Relaxed structures: P41212 Ti5Si4(001) on P63/m Nb3Se4(10-10)

3 cells of Ti5Si4(001) on 4 of Nb3Se4(10-10), with [100] along [0001]; the film is strained by +3.9% and +0.4% in the plane and −0.9% along its normal. The learned potential PET-MAD placed the film on the substrate, for up to three pairs of terminations. DFT then relaxed up to 6 Å on each side of the interface, with the rest of the substrate held and the rest of the film rigid, and the same atoms of each slab alone.

The strained slab of P41212 Ti5Si4(001) alone (48 Si and 60 Ti atoms), relaxed in r2SCAN+rVV10:
108
Lattice="6.9392 0 0 0 20.1259 0 0 0 25.6" pbc="T T F"
Si 1.938 5.911 7.034
Si 1.938 12.62 7.034
Si 1.938 19.328 7.034
Ti 0.147 1.02 7.71
Ti 0.147 7.729 7.71
Ti 0.146 14.438 7.71
Ti 2.154 3.275 7.762
Ti 2.154 9.984 7.762
Ti 2.154 16.692 7.762
Si 6.608 3.445 8.391
Ti 4.237 5.43 8.448
Si 6.608 10.153 8.391
Ti 4.237 12.139 8.448
Si 6.608 16.862 8.391
Ti 4.237 18.847 8.448
Si 2.543 0.783 8.704
Si 2.543 7.491 8.704
Si 2.542 14.2 8.704
Ti 4.544 2.191 9.219
Ti 4.544 8.899 9.219
Ti 4.544 15.608 9.219
Ti 1.02 5.466 9.396
Ti 1.02 12.174 9.396
Ti 1.02 18.883 9.396
Si 5.91 0.119 9.843
Si 5.91 6.827 9.843
Si 5.91 13.536 9.843
Si 3.02 4.003 10.052
Si 3.02 10.711 10.052
Si 3.02 17.42 10.052
Ti 1.009 2.065 10.397
Ti 1.009 8.773 10.397
Ti 1.009 15.482 10.397
Ti 5.662 4.297 10.738
Ti 5.662 11.006 10.738
Ti 5.662 17.714 10.738
Ti 3.453 6.455 11.179
Ti 3.453 13.164 11.179
Ti 3.453 19.873 11.179
Si 5.501 1.789 11.553
Si 5.501 8.497 11.553
Si 5.501 15.206 11.553
Si 1.366 4.449 11.771
Si 1.366 11.158 11.771
Si 1.366 17.866 11.771
Ti 3.436 3.039 12.336
Ti 6.842 6.409 12.259
Ti 3.436 9.748 12.336
Ti 6.841 13.117 12.259
Ti 3.436 16.457 12.336
Ti 6.841 19.826 12.259
Si 1.963 1.1 12.851
Si 1.963 7.808 12.851
Si 1.963 14.517 12.851
Si 4.786 5.108 13.042
Si 4.786 11.816 13.042
Si 4.786 18.525 13.042
Ti 6.847 3.097 13.423
Ti 6.847 9.806 13.423
Ti 6.847 16.515 13.423
Ti 4.604 0.898 13.802
Ti 4.604 7.606 13.802
Ti 4.604 14.315 13.802
Ti 2.345 5.428 14.199
Ti 2.345 12.137 14.199
Ti 2.345 18.846 14.199
Si 0.275 0.702 14.563
Si 0.275 7.41 14.563
Si 0.275 14.119 14.563
Si 4.371 3.436 14.729
Si 4.371 10.145 14.729
Si 4.371 16.853 14.729
Ti 2.369 2.031 15.274
Ti 2.369 8.739 15.274
Ti 2.369 15.448 15.274
Ti 5.85 5.439 15.354
Ti 5.85 12.147 15.354
Ti 5.85 18.856 15.354
Si 0.925 4.049 15.896
Si 0.925 10.758 15.896
Si 0.925 17.467 15.896
Si 3.705 0.025 16.062
Si 3.705 6.734 16.062
Si 3.705 13.442 16.062
Ti 5.857 2.03 16.307
Ti 5.857 8.739 16.307
Ti 5.857 15.447 16.307
Ti 1.149 6.539 16.854
Ti 1.149 13.247 16.854
Ti 1.149 19.956 16.854
Ti 3.356 4.321 17.093
Ti 3.356 11.03 17.093
Ti 3.356 17.738 17.093
Si 1.281 2.388 17.644
Si 1.281 9.097 17.644
Si 1.281 15.806 17.644
Si 5.445 6.46 17.74
Si 5.445 13.169 17.74
Si 5.445 19.878 17.74
Ti 6.781 4.414 18.218
Ti 6.781 11.123 18.218
Ti 6.781 17.832 18.218
Ti 3.316 1.108 18.292
Ti 3.316 7.816 18.292
Ti 3.316 14.525 18.292
Si 4.907 2.905 18.58
Si 4.907 9.613 18.58
Si 4.907 16.322 18.58
